Relaxed structures: I-42d ZnSiAs2(101) on P-4m2 AlInP2(100) [zincblende (110)]

2 cells of ZnSiAs2(101) on 3 of AlInP2(100), with [010] along [001]; the film is strained by +1.7% and −2.1% in the plane and −0.1% along its normal. The learned potential PET-MAD placed the film on the substrate, for up to three pairs of terminations. DFT then relaxed up to 6 Å on each side of the interface, with the rest of the substrate held and the rest of the film rigid, and the same atoms of each slab alone.

The interface (15 Al, 40 As, 15 In, 30 P, 20 Si and 20 Zn atoms), relaxed in r2SCAN+rVV10:
140
Lattice="0 5.688 0 -11.9988 0 0 0 0 57.6" pbc="T T F"
P -10.004 3.938 6.701
P -6.004 3.938 6.701
P -2.005 3.938 6.701
In -8.005 5.266 7.283
In -4.005 5.266 7.283
In -0.006 5.266 7.283
P -8 1.528 8.839
P -4 1.528 8.839
P 0 1.528 8.839
Al -9.998 2.82 8.79
Al -5.999 2.82 8.79
Al -1.999 2.82 8.79
P -9.998 4.105 10.832
P -5.998 4.105 10.832
P -1.999 4.105 10.832
In -11.997 5.67 10.879
In -7.997 5.67 10.879
In -3.997 5.67 10.879
P -7.999 1.55 12.847
P -4 1.55 12.847
P 0 1.55 12.847
Al -9.999 2.844 12.847
Al -5.999 2.844 12.847
Al -2 2.844 12.847
In -7.999 0 14.847
In -4 0 14.847
In 0 0 14.847
P -9.999 4.138 14.847
P -5.999 4.138 14.847
P -2 4.138 14.847
P -7.999 1.55 16.847
P -4 1.55 16.847
P 0 1.55 16.847
Al -9.999 2.844 16.847
Al -5.999 2.844 16.847
Al -2 2.844 16.847
In -7.999 0 18.846
In -4 0 18.846
In 0 0 18.846
P -9.999 4.138 18.846
P -5.999 4.138 18.846
P -2 4.138 18.846
P -8.064 1.575 20.811
P -3.951 1.572 20.775
Al -6.021 2.784 20.757
Al -10.052 2.879 20.883
Al -1.948 2.867 20.923
P -0.002 1.505 20.967
P -6.084 4.25 22.56
In -3.933 5.529 22.628
In -8.1 0.059 22.824
P -10.066 4.156 22.939
In -0.013 0.085 23.127
P -1.905 4.073 23.092
P -4.058 1.643 24.315
Al -6.053 2.861 24.41
P -8.017 1.62 24.787
Al -9.953 2.952 24.996
Al -2.107 2.629 25.138
P -11.911 1.536 25.409
Zn -4.35 0.391 26.164
As -5.884 4.378 26.251
Zn -7.68 0.298 26.65
As -9.631 4.542 26.995
Si -11.475 0.359 27.468
As -3.3 1.998 27.563
As -1.268 4.617 28.017
Si -5.284 3.17 28.084
As -7.152 1.785 28.515
Si -9.03 3.15 28.91
Si -2.868 0.295 29.089
As -10.826 1.699 29.362
As -4.725 4.672 29.767
Zn -0.599 3.277 30.064
Zn -6.688 0.28 30.343
As -8.521 4.473 30.829
As -2.316 1.671 30.894
Zn -10.299 0.366 31.418
Zn -4.186 3.103 31.533
As -6.097 1.736 32.171
As -0.098 4.58 32.171
Si -1.888 0.318 32.725
Si -7.887 3.162 32.725
As -9.706 1.803 33.345
As -3.706 4.647 33.345
Si -5.514 0.32 33.973
Si -11.513 3.164 33.973
As -1.298 1.729 34.527
As -7.297 4.573 34.527
Zn -9.131 0.334 35.212
Zn -3.131 3.178 35.212
As -4.934 1.66 35.832
As -10.934 4.504 35.832
Zn -0.752 0.324 36.45
Zn -6.751 3.168 36.45
As -8.596 1.736 37.142
As -2.597 4.58 37.142
Si -4.387 0.318 37.697
Si -10.386 3.162 37.697
As -0.206 1.803 38.316
As -6.205 4.647 38.316
Si -8.013 0.32 38.944
Si -2.014 3.164 38.944
As -3.797 1.729 39.498
As -9.796 4.573 39.498
Zn -11.63 0.334 40.183
Zn -5.631 3.178 40.183
As -7.433 1.66 40.803
As -1.434 4.504 40.803
Zn -3.251 0.324 41.421
Zn -9.251 3.168 41.421
As -11.095 1.736 42.113
As -5.096 4.58 42.113
Si -6.886 0.318 42.668
Si -0.887 3.162 42.668
As -2.705 1.803 43.287
As -8.705 4.647 43.287
Si -10.513 0.32 43.915
Si -4.513 3.164 43.915
As -6.296 1.729 44.469
As -0.297 4.573 44.469
Zn -2.13 0.334 45.154
Zn -8.13 3.178 45.154
As -9.946 1.649 45.786
As -3.944 4.514 45.752
Zn -5.684 0.388 46.436
Zn -11.779 3.15 46.383
As -7.581 4.645 47.034
As -1.639 1.735 47.062
Si -3.425 3.203 47.633
Si -9.423 0.299 47.675
As -11.262 4.645 48.248
Si -7.116 2.848 48.387
As -5.121 1.765 48.456
Si -1.096 0.338 48.921
As -3.057 4.748 49.42
As -8.683 1.581 49.526
Zn -10.812 2.741 49.692
Zn -1.783 3.068 50.396
As -0.374 1.335 50.933

The strained slab of I-42d ZnSiAs2(101) alone (40 As, 20 Si and 20 Zn atoms), relaxed in r2SCAN+rVV10:
80
Lattice="0 5.688 0 -11.9988 0 0 0 0 38.4" pbc="T T F"
As -5.989 4.153 6.572
Zn -4.58 0.207 7.1
Zn -7.546 5.551 7.835
As -9.687 4.403 8.01
As -3.318 1.899 8.099
Si -5.278 3.178 8.596
As -1.246 4.617 9.055
As -7.102 1.787 9.249
Si -11.23 5.666 9.187
Si -8.932 3.121 9.849
Si -2.957 0.351 9.881
As -4.742 4.577 10.449
As -10.782 1.8 10.494
Zn -6.59 0.309 11.133
Zn -0.691 3.229 11.072
As -8.415 4.475 11.723
As -2.431 1.662 11.759
Zn -10.227 0.289 12.384
Zn -4.246 3.166 12.36
As -6.093 1.734 13.051
As -0.093 4.577 13.051
Si -1.884 0.316 13.605
Si -7.883 3.16 13.605
As -9.702 1.801 14.224
As -3.702 4.645 14.224
Si -5.51 0.318 14.852
Si -11.509 3.162 14.852
As -1.294 1.726 15.406
As -7.293 4.57 15.406
Zn -9.127 0.332 16.092
Zn -3.127 3.176 16.092
As -4.93 1.658 16.712
As -10.93 4.502 16.712
Zn -0.748 0.321 17.329
Zn -6.747 3.165 17.329
As -8.592 1.734 18.022
As -2.593 4.577 18.022
Si -4.383 0.316 18.576
Si -10.382 3.16 18.576
As -0.202 1.801 19.195
As -6.201 4.645 19.195
Si -8.009 0.318 19.823
Si -2.01 3.162 19.823
As -3.793 1.726 20.378
As -9.793 4.57 20.378
Zn -11.626 0.332 21.063
Zn -5.627 3.176 21.063
As -7.429 1.658 21.683
As -1.43 4.502 21.683
Zn -3.247 0.321 22.3
Zn -9.246 3.165 22.3
As -11.091 1.734 22.993
As -5.092 4.577 22.993
Si -6.882 0.316 23.547
Si -0.883 3.16 23.547
As -2.701 1.801 24.166
As -8.701 4.645 24.166
Si -10.508 0.318 24.794
Si -4.509 3.162 24.794
As -6.292 1.726 25.349
As -0.293 4.57 25.349
Zn -2.126 0.332 26.034
Zn -8.126 3.176 26.034
As -3.94 4.511 26.631
As -9.942 1.646 26.666
Zn -5.68 0.386 27.316
Zn -11.774 3.147 27.263
As -1.635 1.732 27.941
As -7.577 4.643 27.914
Si -3.422 3.201 28.512
Si -9.419 0.296 28.554
As -11.258 4.643 29.128
As -5.117 1.763 29.335
Si -7.112 2.846 29.266
Si -1.092 0.336 29.8
As -3.053 4.746 30.299
As -8.679 1.579 30.406
Zn -10.808 2.739 30.571
Zn -1.779 3.066 31.275
As -0.37 1.333 31.812

The interface (15 Al, 40 As, 15 In, 30 P, 20 Si and 20 Zn atoms), relaxed in r2SCAN+rVV10:
140
Lattice="0 5.688 0 -11.9988 0 0 0 0 57.6" pbc="T T F"
P -8.002 1.447 6.602
P -4.002 1.447 6.602
P -0.003 1.447 6.602
Al -10.001 2.474 7.277
Al -6.002 2.474 7.277
Al -2.002 2.474 7.277
In -11.997 0.021 8.727
In -7.998 0.021 8.727
In -3.998 0.021 8.727
P -9.999 4.163 8.895
P -5.999 4.163 8.895
P -2 4.163 8.895
P -7.998 1.526 10.814
P -3.999 1.526 10.814
P 0.001 1.526 10.814
Al -9.998 2.829 10.872
Al -5.998 2.829 10.872
Al -1.999 2.829 10.872
In -7.999 0 12.843
In -4 0 12.843
In 0 0 12.843
P -9.999 4.138 12.843
P -5.999 4.138 12.843
P -2 4.138 12.843
P -7.999 1.55 14.843
P -4 1.55 14.843
P 0 1.55 14.843
Al -9.999 2.844 14.843
Al -5.999 2.844 14.843
Al -2 2.844 14.843
In -7.999 0 16.843
In -4 0 16.843
In 0 0 16.843
P -9.999 4.138 16.843
P -5.999 4.138 16.843
P -2 4.138 16.843
P -7.999 1.55 18.843
P -4 1.55 18.843
P 0 1.55 18.843
Al -9.999 2.844 18.843
Al -5.999 2.844 18.843
Al -2 2.844 18.843
P -5.929 4.192 20.725
P -10.066 4.182 20.786
In -8.005 5.637 20.782
In -0.069 0.043 20.896
In -3.934 0.063 20.954
P -2.009 4.103 20.96
P -8.013 1.663 22.628
Al -5.92 2.805 22.624
Al -10.064 2.864 22.745
P -0.057 1.557 22.966
P -3.943 1.518 23.115
Al -2.017 2.886 23.066
P -5.887 4.34 24.306
In -8.019 5.623 24.426
P -10.04 4.193 24.654
In -11.966 0.068 25.038
In -4.024 0.04 25.375
P -1.951 4.138 25.364
Zn -6.379 3.136 26.132
As -7.967 1.504 26.427
Zn -9.781 3.085 26.661
As -11.706 1.666 27.175
Si -1.595 3.115 27.488
As -5.544 4.726 27.695
As -3.412 1.684 28.055
Si -7.463 0.244 28.239
As -9.338 4.549 28.564
Si -11.192 0.217 29.033
Si -5.082 3.014 29.165
As -1.004 4.45 29.422
As -6.9 1.718 29.927
Zn -2.772 0.317 30.14
Zn -8.867 3.048 30.405
As -10.681 1.535 30.937
As -4.469 4.384 30.965
Zn -0.474 3.113 31.496
Zn -6.334 0.123 31.644
As -2.264 1.628 32.26
As -8.264 4.472 32.26
Si -10.054 0.21 32.815
Si -4.054 3.054 32.815
As -5.873 1.695 33.434
As -11.872 4.539 33.434
Si -1.681 0.212 34.062
Si -7.681 3.056 34.062
As -9.464 1.621 34.616
As -3.465 4.465 34.616
Zn -5.298 0.226 35.301
Zn -11.297 3.07 35.301
As -1.101 1.552 35.921
As -7.101 4.396 35.921
Zn -8.918 0.216 36.539
Zn -2.918 3.06 36.539
As -4.763 1.628 37.231
As -10.763 4.472 37.231
Si -0.554 0.21 37.786
Si -6.554 3.054 37.786
As -8.372 1.695 38.405
As -2.373 4.539 38.405
Si -4.181 0.212 39.033
Si -10.18 3.056 39.033
As -11.963 1.621 39.587
As -5.964 4.465 39.587
Zn -7.797 0.226 40.273
Zn -1.798 3.07 40.273
As -3.601 1.552 40.892
As -9.6 4.396 40.892
Zn -11.417 0.216 41.51
Zn -5.418 3.06 41.51
As -7.263 1.628 42.203
As -1.263 4.472 42.203
Si -3.054 0.21 42.757
Si -9.053 3.054 42.757
As -10.871 1.695 43.376
As -4.872 4.539 43.376
Si -6.68 0.212 44.004
Si -0.68 3.056 44.004
As -2.464 1.621 44.558
As -8.463 4.465 44.558
Zn -10.297 0.226 45.244
Zn -4.297 3.07 45.244
As -6.111 1.562 45.841
As -0.114 4.385 45.875
Zn -1.946 0.198 46.473
Zn -7.851 3.124 46.526
As -9.748 1.694 47.124
As -3.805 4.471 47.151
Si -5.592 0.251 47.722
Si -11.59 3.035 47.764
As -1.429 1.693 48.338
As -7.288 4.501 48.545
Si -9.283 5.584 48.476
Si -3.262 3.074 49.01
As -5.224 1.796 49.509
As -10.85 4.317 49.616
Zn -0.98 5.477 49.781
Zn -3.95 0.117 50.485
As -2.541 4.071 51.022
